Relaxed structures from a DFT study of RuO4 adsorbed on bare β-Mo2N(001)

They can include metastable forms and reference structures, such as a clean host or a free molecule. Learned potentials proposed many of the starting structures, and made any amorphous part.

A slab (Mo64N32O4Ru), relaxed in rev-vdW-DF2 with the first 48 atoms held:
101
Lattice="12.0456 0 0 0 12.0456 0 0 0 23.0598" pbc="T T F"
Mo 3.012 0 5.013
Mo 9.034 0 5.013
Mo 0 3.012 5.013
Mo 6.023 3.012 5.013
Mo 3.012 6.023 5.013
Mo 9.034 6.023 5.013
Mo 0 9.034 5.013
Mo 6.023 9.034 5.013
N 4.517 1.506 5.124
N 10.54 1.506 5.124
N 1.506 4.517 5.124
N 7.529 4.517 5.124
N 4.517 7.529 5.124
N 10.54 7.529 5.124
N 1.506 10.54 5.124
N 7.529 10.54 5.124
Mo 0 0 5.235
Mo 6.023 0 5.235
Mo 3.012 3.012 5.235
Mo 9.034 3.012 5.235
Mo 0 6.023 5.235
Mo 6.023 6.023 5.235
Mo 3.012 9.034 5.235
Mo 9.034 9.034 5.235
Mo 1.506 1.506 6.993
Mo 7.529 1.506 6.993
Mo 4.517 4.517 6.993
Mo 10.54 4.517 6.993
Mo 1.506 7.529 6.993
Mo 7.529 7.529 6.993
Mo 4.517 10.54 6.993
Mo 10.54 10.54 6.993
N 3.012 0 7.103
N 9.034 0 7.103
N 0 3.012 7.103
N 6.023 3.012 7.103
N 3.012 6.023 7.103
N 9.034 6.023 7.103
N 0 9.034 7.103
N 6.023 9.034 7.103
Mo 4.517 1.506 7.215
Mo 10.54 1.506 7.215
Mo 1.506 4.517 7.215
Mo 7.529 4.517 7.215
Mo 4.517 7.529 7.215
Mo 10.54 7.529 7.215
Mo 1.506 10.54 7.215
Mo 7.529 10.54 7.215
Mo 0.012 0.002 9.09
N 1.505 1.507 9.073
N 7.528 1.5 9.08
Mo 3.01 3 9.09
Mo 9.036 3.024 9.09
N 4.518 4.523 9.08
N 10.541 4.516 9.073
Mo 12.034 6.022 9.089
N 1.511 7.529 9.08
N 7.524 7.534 9.109
N 4.522 10.535 9.109
N 10.534 10.54 9.08
Mo 6.014 6.029 9.21
Mo 3.017 9.026 9.21
Mo 9.028 9.043 9.21
Mo 6.032 12.04 9.21
Mo 3.01 0.002 9.321
Mo 6.023 3.012 9.312
Mo 9.037 6.021 9.32
Mo 3.051 6.063 9.298
Mo 0 9.034 9.312
Mo 6.023 9.035 9.335
Mo 8.995 12.006 9.298
Mo 0 3.011 9.374
Mo 4.52 1.512 10.982
Mo 7.526 4.512 10.983
Mo 4.519 7.53 11.003
Mo 10.546 7.531 10.982
Mo 1.5 10.538 10.983
Mo 7.527 10.539 11.003
Mo 7.488 1.47 11.075
Mo 4.559 4.553 11.075
Mo 7.543 7.515 11.097
Mo 1.543 7.569 11.075
Mo 10.504 10.499 11.075
Mo 4.504 10.554 11.098
Mo 10.534 1.5 11.202
N 3.1 3.002 11.206
N 8.945 3.021 11.207
Mo 1.511 4.524 11.202
N 12.037 6.112 11.205
N 0.009 11.957 11.206
Mo 1.5 1.511 11.274
Mo 10.545 4.51 11.273
N 6.029 6.043 11.404
N 3.031 9.041 11.404
N 9.015 9.029 11.404
N 6.018 12.027 11.404
Ru 0.001 3.012 12.94
O 10.657 1.623 13.049
O 1.389 4.401 13.049
O 1.407 1.605 13.098
O 10.64 4.418 13.098

A slab (Mo64N32O4Ru), relaxed in vdW-DF2 with the first 48 atoms held:
101
Lattice="12.3616 0 0 0 12.3616 0 0 0 23.6647" pbc="T T F"
Mo 3.091 0 5.145
Mo 9.271 0 5.145
Mo 0 3.091 5.145
Mo 6.181 3.091 5.145
Mo 3.091 6.181 5.145
Mo 9.271 6.181 5.145
Mo 0 9.271 5.145
Mo 6.181 9.271 5.145
N 4.635 1.545 5.259
N 10.817 1.545 5.259
N 1.545 4.635 5.259
N 7.726 4.635 5.259
N 4.635 7.726 5.259
N 10.817 7.726 5.259
N 1.545 10.817 5.259
N 7.726 10.817 5.259
Mo 0 0 5.372
Mo 6.181 0 5.372
Mo 3.091 3.091 5.372
Mo 9.271 3.091 5.372
Mo 0 6.181 5.372
Mo 6.181 6.181 5.372
Mo 3.091 9.271 5.372
Mo 9.271 9.271 5.372
Mo 1.545 1.545 7.177
Mo 7.726 1.545 7.177
Mo 4.635 4.635 7.177
Mo 10.817 4.635 7.177
Mo 1.545 7.726 7.177
Mo 7.726 7.726 7.177
Mo 4.635 10.817 7.177
Mo 10.817 10.817 7.177
N 3.091 0 7.29
N 9.271 0 7.29
N 0 3.091 7.29
N 6.181 3.091 7.29
N 3.091 6.181 7.29
N 9.271 6.181 7.29
N 0 9.271 7.29
N 6.181 9.271 7.29
Mo 4.635 1.545 7.404
Mo 10.817 1.545 7.404
Mo 1.545 4.635 7.404
Mo 7.726 4.635 7.404
Mo 4.635 7.726 7.404
Mo 10.817 7.726 7.404
Mo 1.545 10.817 7.404
Mo 7.726 10.817 7.404
Mo 0.015 0.002 9.278
N 1.543 1.549 9.33
N 7.733 1.545 9.329
Mo 3.089 3.076 9.278
Mo 9.273 3.106 9.278
N 4.629 4.636 9.329
N 10.82 4.633 9.33
Mo 12.347 6.18 9.277
N 1.546 7.719 9.329
N 10.816 10.824 9.329
N 7.72 7.732 9.371
N 4.642 10.811 9.371
Mo 6.166 6.185 9.467
Mo 3.094 9.257 9.467
Mo 9.267 9.286 9.467
Mo 6.196 12.358 9.467
Mo 3.083 0.008 9.607
Mo 6.181 3.091 9.593
Mo 3.156 6.246 9.574
Mo 9.28 6.174 9.607
Mo 0 9.271 9.593
Mo 6.181 9.272 9.629
Mo 9.207 12.297 9.574
Mo 0 3.091 9.684
Mo 4.628 1.567 11.277
Mo 7.734 4.614 11.277
Mo 4.643 7.733 11.315
Mo 10.839 7.718 11.277
Mo 1.524 10.825 11.277
Mo 7.72 10.81 11.315
Mo 7.665 1.473 11.379
N 3.183 3.088 11.443
N 9.179 3.093 11.444
Mo 4.698 4.707 11.379
N 12.359 6.274 11.443
Mo 7.753 7.7 11.411
Mo 1.618 7.787 11.379
Mo 4.61 10.843 11.411
Mo 10.745 10.755 11.379
N 0.002 12.269 11.444
Mo 1.548 1.542 11.616
Mo 10.792 1.521 11.556
Mo 10.813 4.637 11.616
Mo 1.57 4.661 11.556
N 6.201 6.211 11.723
N 3.12 9.291 11.723
N 9.242 9.252 11.723
N 6.162 12.332 11.723
Ru 0.001 3.09 13.335
O 1.464 1.627 13.442
O 10.92 1.648 13.406
O 1.443 4.533 13.406
O 10.899 4.555 13.442
